Relaxed crystal structures

ScSbS4 (P-1), relaxed in r2SCAN+rVV10:
{"group": "P-1", "cell": {"a": 6.649, "b": 6.708, "c": 6.712, "alpha": 83.38, "beta": 90.25, "gamma": 76.75}, "sites": [["Sc", "2i", 0.2007, 0.1857, 0.0646], ["Sb", "2i", 0.3202, 0.7712, 0.7926], ["S", "2i", 0.0405, 0.0655, 0.7455], ["S", "2i", 0.1036, 0.5402, 0.7963], ["S", "2i", 0.4392, 0.7911, 0.121], ["S", "2i", 0.3752, 0.2687, 0.3795]]}

ScSbS4 (I-4), relaxed in r2SCAN+rVV10:
{"group": "I-4", "cell": {"a": 6.154, "c": 8.803}, "sites": [["Sb", "2a", 0, 0, 0], ["Sc", "2c", 0, 0.5, 0.25], ["S", "8g", 0.2404, 0.2238, 0.1354]]}

ScPS4 (I-4), relaxed in r2SCAN+rVV10:
{"group": "I-4", "cell": {"a": 5.998, "c": 7.722}, "sites": [["P", "2a", 0, 0, 0], ["Sc", "2c", 0, 0.5, 0.25], ["S", "8g", 0.23, 0.1844, 0.134]]}

YPS4 (P-1), relaxed in r2SCAN+rVV10:
{"group": "P-1", "cell": {"a": 6.401, "b": 6.509, "c": 6.852, "alpha": 86.94, "beta": 87.51, "gamma": 84.22}, "sites": [["Y", "2i", 0.2093, 0.2118, 0.0658], ["P", "2i", 0.302, 0.7588, 0.7957], ["S", "2i", 0.0952, 0.0162, 0.7389], ["S", "2i", 0.1168, 0.5229, 0.7635], ["S", "2i", 0.3796, 0.7694, 0.085], ["S", "2i", 0.4402, 0.2582, 0.3804]]}

ScAsS4 (P-1), relaxed in r2SCAN+rVV10:
{"group": "P-1", "cell": {"a": 6.391, "b": 6.572, "c": 6.66, "alpha": 84.19, "beta": 88.98, "gamma": 79.1}, "sites": [["Sc", "2i", 0.2028, 0.1908, 0.0663], ["As", "2i", 0.3159, 0.7702, 0.805], ["S", "2i", 0.0658, 0.0474, 0.7443], ["S", "2i", 0.1132, 0.5409, 0.7882], ["S", "2i", 0.4194, 0.7866, 0.113], ["S", "2i", 0.4016, 0.2633, 0.374]]}

YAsS4 (P-1), relaxed in r2SCAN+rVV10:
{"group": "P-1", "cell": {"a": 6.577, "b": 6.656, "c": 6.823, "alpha": 85.2, "beta": 87.94, "gamma": 81.31}, "sites": [["Y", "2i", 0.2066, 0.2015, 0.0695], ["As", "2i", 0.3087, 0.7633, 0.7933], ["S", "2i", 0.079, 0.0348, 0.7386], ["S", "2i", 0.115, 0.5279, 0.7682], ["S", "2i", 0.3991, 0.7744, 0.0984], ["S", "2i", 0.4215, 0.2607, 0.3897]]}

Na3AsS4 (P-421c), relaxed in r2SCAN+rVV10:
{"group": "P-42_1c", "cell": {"a": 6.954, "c": 7.104}, "sites": [["Na", "4d", 0, 0.5, 0.43], ["Na", "2a", 0, 0, 0], ["As", "2b", 0, 0, 0.5], ["S", "8e", 0.3009, 0.3373, 0.175]]}

YSbS4 (P-1), relaxed in r2SCAN+rVV10:
{"group": "P-1", "cell": {"a": 6.834, "b": 6.843, "c": 6.861, "alpha": 83.56, "beta": 89.09, "gamma": 78.28}, "sites": [["Y", "2i", 0.2036, 0.1918, 0.0691], ["Sb", "2i", 0.3145, 0.765, 0.7856], ["S", "2i", 0.0554, 0.0542, 0.7396], ["S", "2i", 0.1063, 0.532, 0.7764], ["S", "2i", 0.423, 0.7801, 0.1091], ["S", "2i", 0.3957, 0.2658, 0.3947]]}
